Relaxed point defects in CuZn2GaTe4 (Pmn21)

Each is one defect in a periodic cell, named by the atoms that it adds and removes. Nearby atoms may have rearranged, and its site needn't be the most stable one. Unless it was free, the lattice is the bulk crystal's, which may come from another functional.

One interstitial H atom (Cu6Ga6HTe24Zn12, charge +1), relaxed in r2SCAN:
49
Lattice="0 7.4025 -7.0555 8.5618 0 -7.0555 -8.5618 -7.4025 -7.0555" pbc="T T T"
Ga 0.011 -1.42 -17.689
Zn 2.279 2.57 -17.677
Te -0.011 1.23 -17.075
Te -2.212 -2.44 -16.777
H -0.058 1.197 -15.323
Cu -0.014 -6.21 -14.097
Zn -2.192 -2.462 -14.141
Zn 2.176 -2.462 -14.116
Ga -4.3 1.224 -14.124
Ga 4.287 1.238 -14.099
Zn 6.395 4.908 -14.13
Cu -0.019 1.202 -13.611
Te -2.125 -4.962 -13.282
Te -0.005 -1.293 -13.217
Te -4.301 -1.23 -13.167
Te -2.161 2.475 -13.217
Te 2.135 2.474 -13.216
Zn -2.272 -4.841 -10.665
Zn -6.443 -4.953 -10.583
Cu -4.263 -1.181 -10.607
Ga 0.01 -1.244 -10.569
Cu 4.307 -1.18 -10.585
Zn 6.427 2.449 -10.593
Zn -2.117 2.484 -10.553
Zn 2.145 2.483 -10.559
Cu 4.292 6.208 -10.616
Te -4.293 -6.194 -9.707
Te -6.34 -2.44 -9.706
Te -2.189 -2.406 -9.7
Te 2.2 -2.392 -9.692
Te -4.268 1.215 -9.685
Te 4.275 1.224 -9.699
Te -2.183 4.981 -9.711
Te 2.2 4.981 -9.711
Te 0.005 1.225 -9.635
Zn -2.142 -2.425 -7.059
Zn 2.139 -2.429 -7.051
Cu 0.002 1.192 -7.064
Ga 4.248 1.235 -7.065
Zn 2.141 4.917 -7.072
Te -6.469 -4.967 -6.194
Te 0.002 -1.211 -6.155
Te -2.09 2.419 -6.183
Te 2.081 2.43 -6.175
Te -0.007 6.16 -6.195
Te -4.284 -1.22 -6.096
Te 4.282 -1.227 -6.118
Ga 0.017 -1.244 -3.517
Te -0.013 1.223 -2.564

One interstitial H atom (Cu6Ga6HTe24Zn12, charge -1), loosely relaxed in r2SCAN:
49
Lattice="0 7.4025 -7.0555 8.5618 0 -7.0555 -8.5618 -7.4025 -7.0555" pbc="T T T"
Ga 0.895 -0.683 -18.06
Zn 2.067 2.535 -17.601
Te -2.033 -2.328 -16.81
Te -0.064 1.298 -16.639
Zn -2.275 -2.507 -14.26
Cu -0.069 -6.24 -14.161
Zn 2.071 -2.475 -14.109
Ga -4.379 1.22 -14.091
Cu -0.069 1.158 -14.066
Ga 4.222 1.235 -14.103
Zn 6.285 4.867 -14.122
Te -2.163 -4.988 -13.248
Te -0.087 -1.266 -13.22
Te -2.174 2.411 -13.226
Te 2.029 2.41 -13.221
Te -4.322 -1.256 -13.146
H -6.438 0.075 -11.669
Zn -6.472 -4.966 -10.596
Zn -2.187 -4.925 -10.606
Cu -4.224 -1.231 -10.552
Ga 0.015 -1.239 -10.59
Cu 4.304 -1.144 -10.608
Zn -2.183 2.463 -10.574
Zn 2.095 2.466 -10.57
Zn 6.358 2.632 -10.522
Cu 4.376 6.17 -10.549
Te -4.326 -6.194 -9.685
Te -6.32 -2.494 -9.678
Te -2.15 -2.428 -9.686
Te 2.211 -2.365 -9.689
Te -4.337 1.221 -9.682
Te 4.25 1.245 -9.694
Te -2.219 4.969 -9.717
Te 2.196 4.978 -9.743
Te -0.049 1.229 -9.627
Cu -0.067 1.18 -7.05
Ga 4.21 1.231 -7.055
Zn 2.088 4.956 -7.1
Zn -2.199 -2.486 -7.046
Zn 2.097 -2.483 -7.042
Te -0.109 6.127 -6.292
Te -6.559 -4.961 -6.167
Te -0.048 -1.24 -6.152
Te 2.027 2.435 -6.192
Te -4.34 -1.237 -6.112
Te 4.211 -1.236 -6.079
Te -2.168 2.401 -6.146
Ga -0.006 -1.242 -3.503
Te -0.076 1.242 -2.618

One interstitial H atom (Cu6Ga6HTe24Zn12, atomic moments summing to 0.7 μB), relaxed in r2SCAN:
49
Lattice="0 7.4025 -7.0555 8.5618 0 -7.0555 -8.5618 -7.4025 -7.0555" pbc="T T T"
Ga 0.046 -1.243 -17.691
Zn 2.194 2.505 -17.645
Te -2.133 -2.433 -16.828
Te 0.023 1.25 -16.793
H -1.658 0.032 -14.804
Zn -2.04 -1.692 -14.335
Cu -0.407 0.897 -14.257
Cu -0.104 -6.173 -14.082
Zn 2.272 -2.502 -14.135
Ga 4.212 1.237 -14.089
Ga -4.356 1.271 -14.092
Zn 6.438 4.938 -14.089
Te -2.158 -4.833 -13.32
Te 1.925 2.322 -13.283
Te -2.176 2.47 -13.174
Te -4.292 -1.189 -13.139
Te 0.192 -1.332 -13.038
Zn -2.135 -4.954 -10.714
Zn -6.42 -4.936 -10.576
Cu -4.215 -1.189 -10.566
Cu 4.332 -1.177 -10.563
Zn 2.103 2.425 -10.624
Zn 6.438 2.419 -10.57
Cu 4.336 6.22 -10.596
Zn -2.113 2.48 -10.529
Ga 0.045 -1.257 -10.427
Te -4.27 -6.173 -9.686
Te -2.158 -2.464 -9.687
Te -6.339 -2.421 -9.715
Te -4.269 1.223 -9.674
Te 4.261 1.232 -9.688
Te 2.233 4.941 -9.742
Te -2.152 4.985 -9.68
Te 2.253 -2.429 -9.641
Te -0.007 1.229 -9.568
Zn -2.093 -2.448 -7.055
Zn 2.184 4.908 -7.094
Zn 2.174 -2.539 -6.997
Cu -0.028 1.205 -7.001
Ga 4.294 1.25 -7.026
Te -6.525 -4.963 -6.172
Te -2.154 2.425 -6.164
Te 2.081 2.434 -6.164
Te 0.051 6.19 -6.209
Te -4.223 -1.231 -6.081
Te 0.05 -1.223 -6.143
Te 4.293 -1.247 -6.1
Ga 0.048 -1.245 -3.503
Te 0.011 1.222 -2.556
